Relaxed structures from a DFT study of an O vacancy near the interface of SiO2 on Si0.75Ge0.25(001) strained to Si

They can include metastable forms and reference structures, such as a clean host or a free molecule. Learned potentials proposed many of the starting structures, and made any amorphous part.

A periodic cell (Ge40H12O137Si226, charge +1, net moment 1 μB), relaxed in HSE06:
415
Lattice="10.8886 10.8886 0 -10.8886 10.8886 0 0.5327 0.1803 30.2467" pbc="T T T"
O -8.06 8.18 0.169
O 2.925 8.223 0.247
O -2.564 2.699 0.305
O -2.547 13.581 0.269
Si -6.938 9.3 0.643
Si 4.386 14.972 0.646
Si 1.671 17.972 0.608
Si 1.796 7.09 0.664
Si -1.721 9.082 0.743
Si 4.018 9.361 0.71
Si 1.276 12.146 0.727
Si -9.573 12.152 0.726
Si -6.448 15.006 0.658
Si -3.42 7.35 0.772
Si -3.617 12.429 0.768
Si 7.239 12.439 0.793
Si -3.416 18.255 0.795
Si -1.729 19.984 0.773
Si -1.468 3.76 0.922
Si -1.434 14.652 0.856
Si 2.891 5.405 1.919
Si -5.292 8.182 1.95
Si 0.119 8.166 1.946
Si 2.824 16.294 1.865
Si -2.567 5.521 2.019
Si 5.634 8.209 2.001
Si -8.044 10.905 1.99
Si 2.832 10.934 2.003
Si -2.552 16.396 1.992
Si 0.11 19.079 1.98
Si -2.574 10.823 2.098
Si 8.306 10.84 2.112
Si -5.182 13.634 2.058
Si 5.673 13.644 2.071
Si 0.094 2.606 2.191
Si 0.06 13.483 2.195
Si 1.538 4.066 3.343
Si -6.675 6.766 3.267
Si 4.255 6.782 3.307
Si 1.483 9.528 3.339
Si -6.659 12.284 3.33
Si 1.515 14.945 3.329
Si -3.896 4.135 3.417
Si -1.162 6.801 3.388
Si -9.405 9.539 3.354
Si -4.018 9.534 3.406
Si 4.211 12.296 3.354
Si -3.875 15.02 3.408
Si -1.175 17.686 3.388
Si 6.894 9.55 3.452
Si -1.266 12.152 3.525
Si 9.631 12.173 3.519
Si -8.006 8.161 4.666
Si -2.574 8.18 4.717
Si 2.884 8.164 4.67
Si -7.99 13.633 4.73
Si 2.881 13.648 4.738
Si -2.561 19.066 4.739
Si -2.568 2.748 4.789
Ge 0.163 5.405 4.77
Ge 0.14 10.805 4.836
Ge -5.362 10.9 4.785
Ge 5.522 10.913 4.8
Si -2.566 13.628 4.789
Ge -5.316 16.326 4.77
Ge 0.157 16.29 4.765
Ge 5.539 16.335 4.757
Ge 0.139 21.708 4.841
Ge 1.551 6.825 6.143
Si -6.718 9.495 6.137
Si 4.167 9.499 6.143
Ge 1.547 17.711 6.139
Si -1.212 4.055 6.178
Ge -3.931 6.833 6.151
Si -1.264 9.473 6.192
Ge -9.358 12.274 6.161
Ge -3.95 12.286 6.182
Ge 1.524 12.269 6.16
Ge 6.941 12.294 6.189
Si -1.212 14.938 6.178
Si -6.677 14.963 6.163
Si 4.2 14.968 6.169
Ge -3.919 17.721 6.17
Si -1.254 20.367 6.202
Si -2.57 5.421 7.523
Si 2.887 5.437 7.549
Si 0.124 8.148 7.535
Si -5.336 8.193 7.531
Si 5.552 8.193 7.532
Si -8.027 10.861 7.535
Si -2.582 10.876 7.549
Si 2.859 10.864 7.538
Si -2.561 16.305 7.532
Si 0.131 19.039 7.539
Si 0.134 2.723 7.561
Si 8.307 10.879 7.553
Si -5.329 13.64 7.555
Si 0.132 13.608 7.562
Si 5.558 13.647 7.557
Si 2.881 16.331 7.555
Si 1.525 4.063 8.893
Si -1.23 6.788 8.879
Si 4.212 6.831 8.911
Si -3.961 9.529 8.894
Si 1.489 9.505 8.885
Si 6.927 9.529 8.895
Si -6.696 12.268 8.869
Si -1.247 12.257 8.916
Si 4.193 12.269 8.869
Si 9.644 12.259 8.917
Si 1.523 14.95 8.894
Si -3.925 14.963 8.898
Si 6.963 14.967 8.899
Si -1.225 17.678 8.883
Si 4.212 17.722 8.912
Si 1.494 20.395 8.888
Si -2.586 8.155 10.221
Si -2.587 19.044 10.22
Ge 0.127 5.405 10.268
Si 2.853 8.194 10.28
Ge -5.353 10.912 10.266
Ge 0.118 10.857 10.286
Ge 5.535 10.911 10.267
Si -8 13.621 10.271
Si -2.585 13.628 10.297
Si 2.889 13.621 10.271
Si 8.304 13.63 10.297
Ge -5.302 16.326 10.282
Ge 0.128 16.292 10.271
Ge 5.585 16.328 10.284
Si 2.856 19.084 10.283
Ge 0.118 21.747 10.286
Si -1.281 9.472 11.634
Si 9.604 9.473 11.633
Si -1.227 4.066 11.694
Ge -3.908 6.829 11.695
Ge 1.518 6.789 11.682
Si -6.72 9.573 11.673
Si 4.168 9.569 11.672
Ge -9.351 12.255 11.675
Ge -3.996 12.305 11.71
Ge 1.538 12.253 11.675
Ge 6.893 12.304 11.708
Si -6.662 14.958 11.68
Si -1.229 14.953 11.694
Si 4.226 14.956 11.68
Ge -3.908 17.716 11.695
Ge 1.518 17.678 11.682
Si 0.152 2.718 13.036
Si 0.052 8.112 13.01
Si -5.337 8.238 12.986
Si 5.551 8.235 12.987
Si -2.653 10.817 12.977
Si 8.234 10.818 12.979
Si 0.151 13.605 13.034
Si 0.048 19 13.006
Si -2.549 5.427 13.088
Si 2.922 5.423 13.066
Si -8.026 10.903 13.129
Si 2.863 10.898 13.129
Si -2.55 16.315 13.089
Si 2.918 16.309 13.064
Si -5.357 13.678 13.161
Si 5.53 13.674 13.159
Si -1.272 12.175 14.234
Si 9.613 12.18 14.236
Si 1.431 9.434 14.318
Si 1.423 20.328 14.308
Si 1.559 4.047 14.396
Si 4.265 6.888 14.365
Si -4.009 9.527 14.406
Si 6.878 9.526 14.409
Si 1.553 14.935 14.395
Si 4.258 17.779 14.354
Si -1.248 6.804 14.484
Si -3.911 15.024 14.493
Si 6.975 15.023 14.487
Si -1.247 17.691 14.485
Si -6.714 12.315 14.551
Si 4.173 12.309 14.552
Si 0.011 10.756 15.579
Si 10.898 10.761 15.576
Si 2.817 8.162 15.708
Si -2.507 13.535 15.675
Si 8.375 13.539 15.678
Si 2.805 19.05 15.692
Ge 0.209 5.416 15.786
Ge -5.128 5.746 15.819
Ge 5.769 5.748 15.837
Si -2.633 8.218 15.789
Si 8.257 8.216 15.79
Ge 0.204 16.302 15.793
Si 3.011 2.969 15.947
Ge -5.304 10.922 15.878
Ge 5.581 10.918 15.885
Si 3.004 13.853 15.941
O 1.06 0.888 16.313
O 1.062 11.777 16.309
Si -0.817 3.632 16.948
Si -0.816 14.513 16.955
Si 4.202 4.605 17.076
Si 1.813 6.572 17.107
Si -6.93 9.632 17.067
Si 3.971 9.624 17.098
Si -1.482 9.756 17.071
Si 9.405 9.76 17.065
Si -3.587 12.056 17.122
Si 7.297 12.056 17.125
Si 4.192 15.494 17.056
Si 1.808 17.467 17.106
Si 0.792 2.023 17.436
O 2.302 2.63 17.445
Si 0.797 12.903 17.442
O 2.304 13.515 17.443
Ge -3.978 7.189 17.479
Ge 6.931 7.19 17.498
O 3.021 5.604 17.64
O -2.524 10.909 17.623
O 8.366 10.912 17.622
O 3.018 16.496 17.629
H -7.861 10.562 17.761
H 3.036 10.556 17.782
H -1.257 4.012 18.301
O -5.87 14.878 18.342
H -1.266 14.893 18.305
O 5.012 14.87 18.315
O 1.088 7.211 18.415
O -0.903 8.966 18.388
O -4.08 12.921 18.413
O 6.798 12.909 18.424
O 1.096 18.113 18.42
O -0.902 19.858 18.379
Si -5.577 8.582 18.599
Si 5.354 8.596 18.628
O 0.271 1.26 18.767
O 0.289 12.127 18.769
O -3.353 4.48 19.124
Si -0.269 7.677 19.142
Si -4.565 14.305 19.088
Si 6.308 14.303 19.076
O -3.344 15.377 19.148
Si -0.263 18.579 19.144
O -1.315 6.428 19.172
O -1.299 17.322 19.185
Si -2.895 6.035 19.332
Si -2.877 16.928 19.369
O -4.978 9.857 19.463
O 5.956 9.882 19.48
O -6.202 7.563 19.732
O 4.774 7.574 19.784
Si 0.015 1.29 20.354
Si -0.003 12.137 20.351
O 0.144 8.149 20.634
O -5.036 13.989 20.586
O 5.818 14.018 20.575
O 0.136 19.075 20.631
O -1.59 12.064 20.721
O 9.325 12.139 20.77
O 0.664 2.658 20.881
O -3.185 6.352 20.913
O 0.619 13.505 20.907
Si -5.277 10.409 20.958
Si 5.645 10.452 20.966
O -10.207 10.827 20.961
O 0.673 10.79 20.963
O -6.254 11.688 21.028
O 4.632 11.705 21.01
O -3.139 17.238 20.956
O -7.627 13.885 21.208
O 3.214 13.884 21.183
Si -6.387 7.684 21.336
Si 4.59 7.715 21.388
Si -6.176 13.249 21.443
Si 4.673 13.268 21.421
O 1.618 5.011 21.609
Si 0.023 9.445 21.587
O -3.876 10.873 21.589
O 7.028 10.969 21.606
O 1.54 15.86 21.648
Si 0.027 20.37 21.585
O 3.066 7.314 21.744
O 2.988 18.16 21.711
Si 1.793 3.39 21.755
O -6.005 9.202 21.77
O 4.954 9.243 21.803
O -1.557 9.703 21.845
O 9.338 9.759 21.85
Si -2.319 11.129 21.836
Si 1.749 14.242 21.779
Si 8.59 11.189 21.864
O -5.424 6.672 22.14
O 5.551 6.725 22.22
Si -3.921 6.143 22.334
Si -3.846 17.029 22.398
Si 2.348 6.11 22.541
Si 2.275 16.979 22.551
O -3.925 4.6 22.843
O -3.891 15.469 22.85
O 0.752 9.166 22.995
O -5.695 13.461 22.978
O 5.141 13.489 22.959
O 0.761 20.091 22.986
O 1.535 2.876 23.265
O 3.485 5.278 23.339
O -2.16 11.822 23.28
O 8.75 11.857 23.332
O 1.536 13.69 23.277
O 3.409 16.163 23.366
O -3.231 7.041 23.502
O 1.283 17.617 23.647
O -3.128 17.865 23.587
O 1.35 6.708 23.655
Si -4.676 14.413 23.8
Si 6.146 14.447 23.782
H 2.057 3.261 23.971
H 1.989 14.096 24.02
Si 0.649 8.067 24.162
Si 0.654 19.005 24.169
O -0.883 7.7 24.458
O -0.869 18.729 24.549
O -3.689 13.456 24.639
O 7.137 13.489 24.625
Si -2.821 12.097 24.715
Si 8.021 12.149 24.726
Si -2.363 7.272 24.826
Si 3.956 5.15 24.862
O -5.523 15.277 24.881
O 5.316 15.306 24.873
Si 3.871 16.015 24.891
Si -2.298 18.145 24.943
O -3.742 10.814 25.141
O 7.166 10.852 25.192
O 2.79 4.21 25.521
O 1.303 8.623 25.51
O 1.407 19.573 25.463
O -2.293 5.809 25.611
O 4.056 6.588 25.563
O 2.746 15.056 25.561
O 3.981 17.465 25.58
O -1.614 12.325 25.761
O 9.19 12.54 25.806
O -2.14 16.748 25.759
O -2.959 8.377 25.851
O 7.913 8.395 25.888
O -5.467 8.814 25.942
O 5.406 8.866 25.995
Si -4.037 9.569 26.136
H 2.808 10.581 26.06
H -8.045 10.652 26.127
Si 6.856 9.584 26.173
O 0.83 2.556 26.287
O 0.707 13.589 26.366
Si -6.383 7.668 26.646
Si 4.521 7.676 26.672
Si 2.108 9.437 26.652
Si -8.738 9.471 26.653
Si -0.641 2.184 26.846
Si 2.074 3.498 26.754
Si 1.993 14.432 26.847
Si -0.773 13.131 26.87
Si -2.113 5.299 27.096
O -1.563 14.513 27.211
Si -1.918 16.099 27.226
O -7.653 8.43 27.291
O 3.198 8.386 27.28
O -1.149 3.796 27.367
O -3.991 10.182 27.638
O 3.019 13.438 27.603
O -7.755 13.538 27.591
O 5.09 15.036 27.634
O 1.409 4.67 27.681
O -5.52 6.826 27.748
O 6.921 10.215 27.668
O -5.583 15.053 27.664
O 5.368 6.843 27.781
O 1.072 9.973 27.772
O 1.612 15.656 27.817
O 1.071 20.854 27.758
O -3.448 5.16 27.91
O -0.927 6.092 27.89
O -0.702 16.916 27.944
O -5.523 12.345 28.003
O 5.333 12.342 27.987
O -3.291 16.296 28.047
O -0.512 1.191 28.092
O -0.558 12.085 28.097
Si -0.028 4.823 28.328
Si -6.297 13.732 28.278
Si 4.465 13.672 28.273
Si 5.873 16.286 28.299
Si -4.866 16.357 28.342
Si -4.732 11.122 28.733
Si 6.16 11.157 28.741
Si 0.119 10.78 28.799
Si 11.039 10.751 28.819
Si 0.582 16.413 28.801
O -0.975 9.744 29.41
O 9.924 9.759 29.435
O 1.403 17.606 29.518
H -3.172 7.232 29.593
O -5.774 10.196 29.553
O 5.157 10.237 29.603
H -3.182 18.212 29.61
O -3.654 11.82 29.7
O 7.241 11.896 29.676
O -0.07 4.453 29.844
O -6.479 14.045 29.851
O 4.375 13.988 29.857
O 0.029 15.349 29.869
O 5.736 16.209 29.905
O -5.105 16.26 29.946
H 2.384 2.386 29.989
H 2.337 13.275 29.997
O -9.907 11.249 30.094
O 0.944 11.237 30.105

A periodic cell (Ge40H12O137Si226), relaxed in HSE06:
415
Lattice="10.8886 10.8886 0 -10.8886 10.8886 0 0.5327 0.1803 30.2467" pbc="T T T"
O 2.745 8.101 0.063
O -8.064 8.202 0.175
O -2.531 2.715 0.26
O -2.554 13.597 0.27
Si 1.571 6.953 0.441
Si 3.871 9.221 0.565
Si -6.947 9.323 0.649
Si -6.462 15.009 0.644
Si 4.423 15.024 0.632
Si 1.67 17.992 0.611
Si -1.75 9.091 0.745
Si 1.289 12.132 0.697
Si -9.588 12.171 0.735
Si -3.449 7.372 0.791
Si -3.634 12.455 0.771
Si 7.272 12.465 0.78
Si -1.436 14.664 0.847
Si -3.418 18.262 0.77
Si -1.728 20.009 0.752
Si -1.43 3.784 0.892
Si 2.788 5.388 1.82
Si 0.082 8.116 1.898
Si 5.554 8.168 1.906
Si 2.811 10.853 1.938
Si 2.833 16.313 1.855
Si -2.601 5.504 1.995
Si -5.31 8.206 1.967
Si -8.059 10.922 1.996
Si 5.673 13.643 2.047
Si -2.559 16.406 1.982
Si 0.1 19.093 1.975
Si -2.589 10.842 2.091
Si 8.293 10.846 2.109
Si -5.198 13.654 2.066
Si 0.042 2.574 2.21
Si 0.076 13.488 2.162
Si 4.183 6.75 3.232
Si 1.504 4.043 3.316
Si -6.685 6.779 3.273
Si 1.456 9.479 3.292
Si -6.667 12.291 3.332
Si 4.2 12.25 3.286
Si 1.519 14.95 3.307
Si -3.915 4.129 3.41
Si -1.202 6.784 3.367
Si -9.414 9.545 3.355
Si 6.829 9.529 3.374
Si -4.026 9.551 3.411
Si -3.88 15.03 3.403
Si -1.183 17.692 3.376
Si 9.604 12.146 3.545
Si -1.26 12.163 3.5
Si 2.863 8.143 4.64
Ge 0.14 5.394 4.746
Si -8.019 8.166 4.669
Si -2.588 8.177 4.707
Si -8.011 13.637 4.72
Si 2.878 13.618 4.69
Ge -5.365 16.324 4.726
Ge 0.152 16.29 4.747
Si -2.605 19.066 4.694
Si -2.591 2.743 4.788
Ge 0.128 10.78 4.796
Ge -5.372 10.91 4.789
Ge 5.502 10.895 4.766
Si -2.565 13.632 4.775
Ge 5.525 16.33 4.751
Ge 0.125 21.694 4.852
Ge -3.945 6.829 6.143
Ge 1.531 6.812 6.123
Si -6.728 9.499 6.136
Si 4.148 9.485 6.116
Ge 1.514 12.25 6.122
Si 4.184 14.946 6.142
Ge -3.955 17.716 6.131
Ge 1.534 17.707 6.132
Si -1.227 4.05 6.169
Si -1.274 9.468 6.177
Ge -9.371 12.272 6.156
Ge -3.951 12.292 6.175
Ge 6.915 12.277 6.17
Si -1.216 14.94 6.165
Si -6.695 14.96 6.151
Si -1.289 20.35 6.182
Si -2.582 5.418 7.515
Si 2.87 5.433 7.538
Si 0.114 8.143 7.521
Si -5.346 8.19 7.524
Si 5.535 8.188 7.515
Si -8.039 10.863 7.532
Si -2.589 10.873 7.539
Si 2.845 10.854 7.516
Si 8.288 10.871 7.539
Si -5.338 13.642 7.544
Si 0.128 13.596 7.538
Si 5.54 13.635 7.542
Si -2.584 16.305 7.505
Si 2.87 16.315 7.535
Si 0.105 19.029 7.524
Si 0.12 2.72 7.554
Si 1.514 4.059 8.887
Si -1.24 6.786 8.871
Si 4.199 6.827 8.899
Si -3.968 9.525 8.886
Si 1.479 9.5 8.872
Si 6.911 9.521 8.883
Si -6.703 12.266 8.862
Si -1.252 12.253 8.904
Si 4.177 12.259 8.857
Si 9.629 12.252 8.904
Si 1.513 14.938 8.88
Si -3.934 14.963 8.888
Si 6.949 14.958 8.884
Si -1.246 17.669 8.87
Si 4.201 17.71 8.896
Si 1.475 20.389 8.873
Si -2.594 8.153 10.215
Si -2.599 19.039 10.213
Ge 0.118 5.403 10.262
Si 2.845 8.192 10.27
Ge -5.36 10.908 10.26
Ge 0.109 10.853 10.278
Ge 5.524 10.907 10.258
Si -8.007 13.618 10.264
Si -2.592 13.626 10.287
Si 2.878 13.614 10.263
Si 8.293 13.625 10.286
Ge -5.312 16.324 10.275
Ge 0.115 16.284 10.257
Ge 5.576 16.322 10.274
Si 2.843 19.077 10.267
Ge 0.106 21.742 10.277
Si -1.289 9.47 11.631
Si 9.596 9.468 11.627
Si -1.237 4.061 11.686
Ge -3.917 6.824 11.688
Ge 1.511 6.787 11.675
Si -6.729 9.562 11.663
Si 4.159 9.566 11.667
Ge -9.358 12.248 11.666
Ge 1.529 12.248 11.671
Ge -4.001 12.299 11.703
Ge 6.886 12.298 11.702
Si -1.236 14.948 11.689
Si 4.219 14.95 11.672
Si -6.668 14.953 11.676
Ge -3.918 17.713 11.691
Ge 1.508 17.672 11.671
Si 0.145 2.714 13.027
Si 0.048 8.11 13.005
Si -5.344 8.232 12.984
Si 5.544 8.236 12.985
Si -2.661 10.812 12.978
Si 8.229 10.813 12.977
Si 0.144 13.602 13.033
Si 0.044 18.998 13.002
Si -2.556 5.424 13.083
Si 2.916 5.422 13.06
Si -8.031 10.895 13.122
Si 2.858 10.898 13.126
Si -2.556 16.311 13.085
Si 2.916 16.308 13.057
Si -5.363 13.671 13.158
Si 5.526 13.672 13.155
Si -1.283 12.174 14.236
Si 9.613 12.173 14.233
Si 1.425 9.434 14.315
Si 1.422 20.323 14.313
Si 1.551 4.044 14.386
Si 4.259 6.888 14.361
Si -4.017 9.521 14.412
Si 6.872 9.524 14.412
Si 1.554 14.935 14.389
Si 4.262 17.771 14.36
Si -1.25 6.801 14.479
Si 4.172 12.308 14.55
Si -3.918 15.021 14.49
Si 6.972 15.021 14.488
Si -1.253 17.691 14.48
Si -6.718 12.302 14.551
Si 0.008 10.759 15.577
Si 10.895 10.757 15.584
Si 2.812 8.162 15.705
Si -2.52 13.533 15.679
Si 8.376 13.534 15.671
Si 2.807 19.043 15.696
Ge 0.205 5.412 15.783
Ge -5.116 5.749 15.837
Ge 5.768 5.75 15.833
Si -2.631 8.213 15.793
Si 8.251 8.212 15.793
Ge 0.204 16.302 15.783
Si 3.006 2.967 15.934
Ge -5.315 10.91 15.893
Ge 5.579 10.919 15.89
Si 3.014 13.862 15.937
O 1.05 0.883 16.332
O 1.061 11.784 16.297
Si -0.822 3.629 16.948
Si -0.821 14.518 16.944
Si 4.199 4.602 17.062
Si 1.809 6.571 17.103
Si -6.926 9.602 17.096
Si 3.968 9.62 17.099
Si -1.482 9.758 17.07
Si 9.401 9.755 17.069
Si -3.597 12.054 17.136
Si 7.299 12.061 17.128
Si 4.204 15.495 17.073
Si 1.807 17.46 17.106
O 2.302 2.636 17.434
Si 0.797 12.915 17.426
O 2.306 13.523 17.434
Si 0.794 2.026 17.45
Ge -3.945 7.18 17.51
Ge 6.929 7.185 17.506
O 3.018 5.601 17.63
O -2.524 10.91 17.624
O 8.366 10.913 17.623
O 3.02 16.494 17.634
H -7.861 10.531 17.785
H 3.03 10.553 17.781
H -1.281 4.02 18.292
O -5.871 14.867 18.321
H -1.26 14.899 18.297
O 5.021 14.88 18.339
O 1.089 7.21 18.413
O -0.903 8.962 18.381
O -4.086 12.914 18.433
O 6.813 12.929 18.42
O 1.089 18.105 18.414
O -0.905 19.853 18.382
Si -5.539 8.573 18.625
Si 5.346 8.586 18.632
O 0.299 1.286 18.798
O 0.288 12.151 18.755
Si -4.575 14.307 19.093
Si 6.318 14.308 19.103
O -3.347 15.373 19.139
O -3.348 4.491 19.175
O -1.299 6.436 19.214
Si -0.258 7.688 19.153
O -1.304 17.321 19.194
Si -0.264 18.575 19.15
Si -2.875 6.038 19.412
O -4.96 9.883 19.447
Si -2.88 16.92 19.386
O 5.954 9.867 19.482
O -6.073 7.546 19.797
O 4.764 7.56 19.779
Si 0.03 12.181 20.343
Si 0.029 1.282 20.385
O 0.169 8.19 20.627
O -5.061 14.035 20.593
O 5.836 13.995 20.595
O 0.15 19.065 20.633
O -1.551 12.125 20.732
O 9.334 12.111 20.765
Si -5.244 10.451 20.941
O 0.708 10.831 20.942
O 0.675 13.547 20.876
O 0.672 2.634 20.955
O -3.123 6.333 21.004
Si 5.657 10.426 20.979
O -10.191 10.809 20.968
O -6.237 11.717 20.998
O 4.65 11.683 21.027
O -3.134 17.206 20.977
O 3.257 13.867 21.244
O -7.636 13.891 21.278
Si -6.279 7.713 21.4
Si 4.582 7.69 21.388
O -3.839 10.93 21.546
Si 4.713 13.239 21.465
Si -6.174 13.265 21.465
Si 0.059 9.49 21.578
O 7.047 10.928 21.608
O 1.623 15.895 21.618
Si 0.043 20.355 21.598
O 1.588 4.999 21.675
O 3.06 7.287 21.74
O 3.086 18.186 21.731
Si 1.784 3.382 21.841
O 4.957 9.214 21.804
O -5.947 9.254 21.781
O -1.52 9.757 21.837
Si -2.288 11.179 21.833
Si 1.786 14.275 21.782
O 9.356 9.742 21.865
Si 8.604 11.173 21.878
O 5.544 6.695 22.208
O -5.302 6.77 22.267
Si -3.853 17.013 22.42
Si -3.831 6.135 22.454
Si 2.359 16.996 22.545
Si 2.334 6.113 22.578
O -3.928 4.573 22.881
O -3.899 15.462 22.897
O 0.814 9.221 22.969
O -5.658 13.429 22.989
O 5.21 13.426 22.993
O 0.785 20.069 22.993
O 1.532 2.865 23.348
O -2.161 11.866 23.279
O 8.771 11.86 23.324
O 1.502 13.762 23.283
O 3.497 16.168 23.34
O 3.463 5.284 23.383
O 1.362 17.613 23.646
O -3.148 17.868 23.602
O 1.342 6.761 23.667
O -3.087 6.911 23.667
Si -4.685 14.4 23.844
Si 6.19 14.4 23.837
H 1.934 14.18 24.032
H 1.939 3.307 24.096
Si 0.698 8.152 24.167
Si 0.683 18.977 24.173
O -0.835 7.882 24.507
O -0.842 18.65 24.503
Si -2.791 12.114 24.734
O -3.683 13.461 24.69
O 7.206 13.475 24.674
Si 8.137 12.159 24.77
Si 3.939 5.176 24.91
O -5.571 15.237 24.908
O 5.312 15.234 24.91
Si 3.916 16.031 24.882
Si -2.282 18.128 24.943
Si -2.223 7.264 24.991
O -3.683 10.821 25.174
O 7.267 10.859 25.233
O 4.15 6.643 25.529
O 1.433 8.728 25.464
O 2.71 15.156 25.53
O 1.393 19.544 25.487
O 2.741 4.366 25.642
O 4.069 17.478 25.562
O -1.545 12.36 25.732
O 9.359 12.495 25.774
O -2.146 16.728 25.76
O -1.957 5.922 25.869
O -2.917 8.393 25.929
O 7.977 8.39 25.903
O -5.431 8.837 25.969
O 5.474 8.896 26.006
H -8.035 10.626 26.102
Si -3.994 9.576 26.171
Si 6.934 9.595 26.196
H 2.882 10.669 26.191
O 0.789 13.58 26.419
O 0.776 2.87 26.498
Si -6.332 7.671 26.663
Si 4.587 7.703 26.666
Si -8.728 9.46 26.658
Si 2.178 9.479 26.679
Si 2.057 14.484 26.845
Si -0.703 2.351 26.94
Si -0.714 13.136 26.869
Si 2.066 3.721 26.958
O -1.506 14.515 27.214
Si -1.894 16.094 27.227
O -7.633 8.415 27.281
O 3.258 8.402 27.28
O -1.486 3.713 27.361
Si -1.79 5.311 27.363
O 3.199 13.572 27.522
O -7.753 13.592 27.604
O -3.969 10.202 27.67
O 6.971 10.194 27.706
O 5.441 15.034 27.679
O -5.546 15.057 27.671
O -5.488 6.832 27.773
O 5.421 6.853 27.778
O 1.091 9.935 27.794
O 1.648 15.671 27.847
O 1.088 20.864 27.759
O -0.676 16.93 27.921
O 1.753 4.923 27.998
O -5.53 12.345 27.974
O 5.382 12.336 28.017
O -0.506 1.23 28.102
O -3.21 5.506 28.107
O -0.583 6.125 28.124
O -0.542 12.062 28.078
O -3.255 16.276 28.072
Si 4.628 13.744 28.248
Si -6.291 13.738 28.262
Si -4.836 16.358 28.348
Si -4.799 5.482 28.354
Si -4.741 11.143 28.733
Si 0.117 10.757 28.793
Si 11.048 10.802 28.792
Si 6.153 11.113 28.758
Si 0.595 16.432 28.8
Si 0.738 5.692 29.02
O -0.987 9.735 29.407
O 9.943 9.793 29.43
O 5.082 10.159 29.519
O 1.397 17.629 29.526
H -3.214 7.341 29.608
O -5.779 10.22 29.565
H -3.139 18.196 29.58
O -3.676 11.86 29.704
O 7.199 11.815 29.76
O -6.429 14.018 29.849
O 4.4 14.073 29.819
O 0.02 15.371 29.861
O 0.128 4.56 30.014
H 2.396 13.221 29.95
O -5.105 16.272 29.95
O 5.806 16.274 29.954
H 2.398 2.445 30.056
O 0.923 11.232 30.104
O -9.868 11.261 30.072
